Relaxed surfaces of InGeAsO6 (P312)

Miller indices refer to the conventional cell with roughly a = 4.9 Å, c = 4.6 Å. A slab's termination, or an adsorbate's site, needn't be the most stable one. Unless it was free, the lattice is the bulk crystal's, which may come from another functional.

A (11-20) slab (5 As, 5 Ge, 5 In and 30 O atoms), relaxed in r2SCAN+rVV10:
45
Lattice="4.5783 0 0 0 8.4183 0 0 0 25.8898" pbc="T T F"
O 1.507 1.815 7.122
O 0.844 7.101 7.073
O 1.507 4.354 7.28
Ge 1.706 5.936 8.002
In 0.274 0.344 8.088
As 2.239 2.963 8.155
O 3.528 3.981 8.634
O 3.315 1.445 8.915
O 3.072 6.823 8.856
O 1.327 2.682 9.658
O 1.084 5.732 9.705
O 1.245 8.364 9.934
Ge 2.368 1.308 10.511
In 4.515 4.106 10.525
As 2.258 6.926 10.497
O 3.334 8.256 11.144
O 3.253 5.656 11.328
O 3.348 2.573 11.454
O 1.268 6.82 12.048
O 1.3 1.463 12.074
O 1.27 4.091 12.295
As 2.289 2.716 12.945
Ge 2.289 5.531 12.945
In 0 8.348 12.945
O 3.308 4.091 13.595
O 3.278 1.463 13.816
O 3.31 6.82 13.842
O 1.231 2.573 14.436
O 1.325 5.656 14.562
O 1.244 8.256 14.746
Ge 2.21 1.308 15.379
In 0.063 4.106 15.365
As 2.32 6.926 15.392
O 3.334 8.364 15.956
O 3.251 2.682 16.232
O 3.495 5.732 16.185
O 1.263 1.445 16.975
O 1.507 6.823 17.034
O 1.05 3.981 17.256
As 2.34 2.963 17.735
In 4.304 0.344 17.802
Ge 2.872 5.936 17.888
O 3.071 4.354 18.609
O 3.071 1.815 18.768
O 3.734 7.101 18.817

A (0001) slab (6 As, 6 Ge, 6 In and 36 O atoms), relaxed in r2SCAN+rVV10:
54
Lattice="4.8603 0 0 0 8.4183 0 0 0 28.075" pbc="T T F"
In 0.011 8.393 8.171
O 1.986 0.027 8.263
O 3.879 1.685 8.306
O 3.873 6.693 8.286
O 1.522 2.591 8.409
O 1.427 5.81 8.393
O 4.194 4.226 8.462
As 2.422 1.489 9.411
Ge 0.025 2.877 9.401
As 4.857 5.529 9.373
Ge 2.401 6.928 9.422
O 3.184 0.033 10.3
O 0.856 1.396 10.379
O 0.77 7.01 10.357
O 3.307 2.63 10.489
O 0.686 4.252 10.523
O 3.352 5.755 10.484
In 2.46 4.215 11.725
In 4.831 8.415 11.788
O 1.788 0.033 13.004
O 3.945 1.525 13.019
O 1.572 2.656 13.008
O 4.202 4.244 13.028
O 1.511 5.739 13.014
O 3.994 6.863 13.026
As 2.427 1.405 14.036
Ge 0.007 2.809 14.032
As 0.003 5.614 14.039
Ge 2.423 7.018 14.043
O 3.088 0.034 15.047
O 3.297 2.654 15.049
O 0.919 1.53 15.061
O 0.642 4.243 15.071
O 3.346 5.735 15.056
O 0.858 6.865 15.067
In 2.459 4.206 16.287
In 4.83 0.006 16.35
O 1.744 0.043 17.552
O 3.939 1.546 17.591
O 3.983 6.84 17.586
O 1.66 2.801 17.718
O 1.574 5.605 17.696
O 4.107 4.242 17.774
As 2.433 1.32 18.702
Ge 0.029 2.719 18.653
As 0.008 5.698 18.664
Ge 2.405 7.087 18.674
O 3.097 0.017 19.613
O 1.003 1.601 19.682
O 0.909 6.8 19.666
O 3.417 2.484 19.789
O 0.444 4.236 19.812
O 3.412 5.895 19.769
In 2.419 4.184 19.904

A (11-20) slab (8 As, 8 Ge, 8 In and 48 O atoms), relaxed in r2SCAN+rVV10 with the first 24 atoms held:
72
Lattice="4.5783 0 0 0 8.4183 0 0 0 33.1803" pbc="T T F"
O 3.308 4.177 13.601
O 3.308 1.552 13.805
O 3.308 6.897 13.86
O 1.271 2.688 14.46
O 1.271 5.762 14.515
O 1.271 8.387 14.719
Ge 2.289 1.403 15.375
In 0 4.209 15.375
As 2.289 7.015 15.375
O 3.308 8.387 16.031
O 3.308 5.762 16.235
O 3.308 2.688 16.29
O 1.271 1.552 16.945
O 1.271 6.897 16.891
O 1.271 4.177 17.149
In 0 0 17.805
As 2.289 2.806 17.805
Ge 2.289 5.612 17.805
O 3.308 4.177 18.461
O 3.308 1.552 18.665
O 3.308 6.897 18.72
O 1.271 2.688 19.321
O 1.271 5.762 19.376
O 1.271 8.387 19.58
O 1.513 1.9 7.123
O 0.854 7.19 7.073
O 1.509 4.44 7.28
Ge 1.714 6.022 8
In 0.277 0.431 8.089
As 2.242 3.05 8.155
O 3.529 4.074 8.633
O 3.322 1.537 8.918
O 3.081 6.912 8.855
O 1.331 2.77 9.658
O 1.092 5.82 9.703
O 1.254 0.037 9.933
Ge 2.375 1.4 10.514
In 4.516 4.195 10.522
As 2.266 7.015 10.495
O 3.342 8.345 11.145
O 3.259 5.746 11.333
O 3.349 2.665 11.458
O 1.274 6.911 12.039
O 1.306 1.55 12.079
O 1.274 4.176 12.284
In 0.009 0.009 12.941
As 2.283 2.806 12.95
Ge 2.279 5.616 12.942
Ge 2.299 1.407 20.238
In 4.57 4.218 20.239
As 2.295 7.015 20.23
O 3.305 8.385 20.897
O 3.304 2.702 21.141
O 3.272 5.759 21.101
O 1.229 6.874 21.722
O 1.319 1.537 21.848
O 1.237 4.136 22.036
As 2.312 2.806 22.686
Ge 2.203 5.609 22.666
In 0.062 8.404 22.658
O 3.325 4.246 23.247
O 3.486 1.611 23.477
O 3.248 6.979 23.523
O 1.498 2.702 24.326
O 1.256 5.746 24.262
O 1.049 8.283 24.547
As 2.336 7.259 25.025
In 4.301 4.64 25.091
Ge 2.864 1.812 25.18
O 3.069 0.231 25.901
O 3.724 2.981 26.107
O 3.065 6.109 26.058
